Relaxed structures: Si0.9375Ge0.0625/Si0.71875Ge0.28125 on Si0.75Ge0.25(110)

Each layer is strained to the substrate's lattice, and an alloy is one quasirandom cell.

Bulk Si0.71875Ge0.28125, strained in its (110) plane (9 Ge and 23 Si atoms), relaxed in r2SCAN+rVV10:
32
Lattice="7.7584 0 0 0 10.972 0 0 0 7.7582" pbc="T T T"
Si 3.899 0.03 0.983
Si 7.738 0.033 0.976
Si 1.968 4.084 0.974
Si 5.791 4.105 0.997
Ge 0.004 5.461 1.008
Si 3.876 5.46 0.958
Ge 1.943 9.632 0.999
Si 5.815 9.638 0.995
Si 3.882 1.377 2.911
Si 7.755 1.408 2.889
Si 1.954 2.733 2.905
Si 5.804 2.739 2.909
Si 0 6.899 2.914
Ge 3.879 6.852 2.91
Si 1.927 8.234 2.93
Si 5.831 8.256 2.907
Ge 0.003 0.011 4.841
Si 3.877 0.009 4.833
Si 1.964 4.078 4.845
Si 5.794 4.098 4.822
Ge 0 5.454 4.812
Si 1.967 9.611 4.82
Si 5.792 9.616 4.825
Si 3.879 5.454 4.862
Si 3.86 1.346 6.785
Si 0.02 1.377 6.808
Si 1.947 2.73 6.793
Ge 5.812 2.737 6.789
Si 3.884 6.805 6.789
Ge 7.754 6.852 6.785
Ge 1.978 8.233 6.766
Ge 5.781 8.256 6.792

A superlattice of the two layers (22 Ge and 106 Si atoms), relaxed in r2SCAN:
128
Lattice="7.7584 0 0 0 10.972 0 0 0 30.8604" pbc="T T T"
Si 3.874 0.006 0.973
Si 1.946 4.103 0.951
Si 5.813 4.123 0.992
Si 0.006 5.451 0.993
Si 3.874 5.473 0.97
Si 1.947 9.619 0.997
Si 5.812 9.627 0.974
Si 0.005 10.97 0.971
Si 0.005 1.385 2.882
Si 3.874 1.391 2.878
Si 1.942 2.745 2.874
Si 5.817 2.736 2.892
Si 0.006 6.856 2.878
Si 3.874 6.861 2.876
Si 1.94 8.226 2.892
Si 5.819 8.206 2.85
Si 0.025 0.019 4.801
Si 3.855 0.025 4.792
Si 1.943 4.12 4.792
Si 5.816 4.118 4.801
Si 3.88 5.487 4.797
Si 7.757 5.467 4.776
Si 1.944 9.614 4.8
Ge 5.815 9.613 4.791
Si 0.004 1.384 6.72
Si 3.876 1.384 6.718
Si 1.94 2.749 6.718
Si 5.819 2.743 6.719
Ge 0.003 6.863 6.718
Si 3.876 6.861 6.719
Si 1.965 8.25 6.719
Si 5.794 8.231 6.74
Si 0.001 0 8.634
Si 3.878 0.006 8.637
Si 1.943 4.117 8.637
Si 5.816 4.116 8.638
Si 3.876 5.481 8.633
Si 1.944 9.614 8.635
Si 5.815 9.613 8.64
Si 0.003 5.461 8.653
Si 0.004 1.383 10.549
Si 3.875 1.386 10.548
Si 0.004 6.859 10.541
Si 3.876 6.861 10.544
Si 1.94 8.229 10.544
Si 5.818 8.209 10.531
Si 1.943 2.745 10.551
Si 5.816 2.736 10.551
Si 7.757 5.465 12.434
Si 0.025 0.019 12.47
Si 3.854 0.028 12.465
Si 1.944 4.119 12.471
Si 5.815 4.119 12.46
Si 3.881 5.487 12.463
Si 1.946 9.615 12.455
Ge 5.813 9.617 12.471
Si 0 1.391 14.386
Si 3.879 1.387 14.39
Si 1.941 2.746 14.398
Si 5.817 2.746 14.378
Ge 0 6.875 14.36
Si 3.879 6.855 14.387
Si 1.967 8.237 14.359
Si 5.792 8.236 14.422
Si 3.904 0.025 16.318
Si 7.733 0.03 16.309
Si 1.966 4.094 16.329
Si 5.792 4.093 16.311
Ge 0.002 5.466 16.342
Si 3.878 5.465 16.292
Ge 1.94 9.622 16.309
Si 5.817 9.619 16.328
Si 7.754 1.404 18.224
Si 1.956 2.727 18.248
Si 5.802 2.736 18.237
Si 3.883 1.367 18.25
Ge 3.881 6.847 18.251
Si 7.756 6.899 18.253
Si 1.928 8.234 18.258
Si 5.83 8.255 18.253
Ge 0.001 5.449 20.149
Ge 0.003 0.009 20.18
Si 3.876 0.007 20.176
Si 1.965 4.07 20.188
Si 5.793 4.092 20.155
Si 3.879 5.448 20.203
Si 1.968 9.607 20.154
Si 5.791 9.615 20.167
Si 3.859 1.341 22.128
Si 0.021 1.373 22.149
Si 1.947 2.726 22.136
Ge 5.812 2.733 22.127
Si 3.884 6.799 22.13
Ge 7.753 6.846 22.127
Ge 1.978 8.229 22.104
Ge 5.779 8.252 22.132
Si 3.9 0.026 24.084
Si 7.737 0.029 24.076
Si 1.969 4.079 24.073
Si 5.789 4.1 24.097
Ge 0.004 5.456 24.113
Si 3.875 5.457 24.059
Ge 1.943 9.627 24.102
Si 5.814 9.633 24.093
Si 3.882 1.371 26.011
Si 7.755 1.406 25.987
Si 1.955 2.728 26.002
Si 5.803 2.736 26.011
Ge 3.88 6.846 26.014
Si 7.758 6.895 26.021
Si 1.927 8.229 26.037
Si 5.831 8.252 26.003
Ge 0.003 0.009 27.94
Si 3.876 0.004 27.934
Si 1.964 4.071 27.939
Si 5.794 4.092 27.928
Ge 0.001 5.452 27.924
Si 1.965 9.605 27.93
Si 5.793 9.612 27.918
Si 3.877 5.449 27.968
Si 3.854 1.339 29.886
Si 0.025 1.366 29.914
Si 1.946 2.729 29.886
Ge 5.813 2.729 29.899
Si 3.88 6.805 29.893
Ge 7.758 6.835 29.917
Ge 1.976 8.244 29.897
Ge 5.783 8.246 29.88
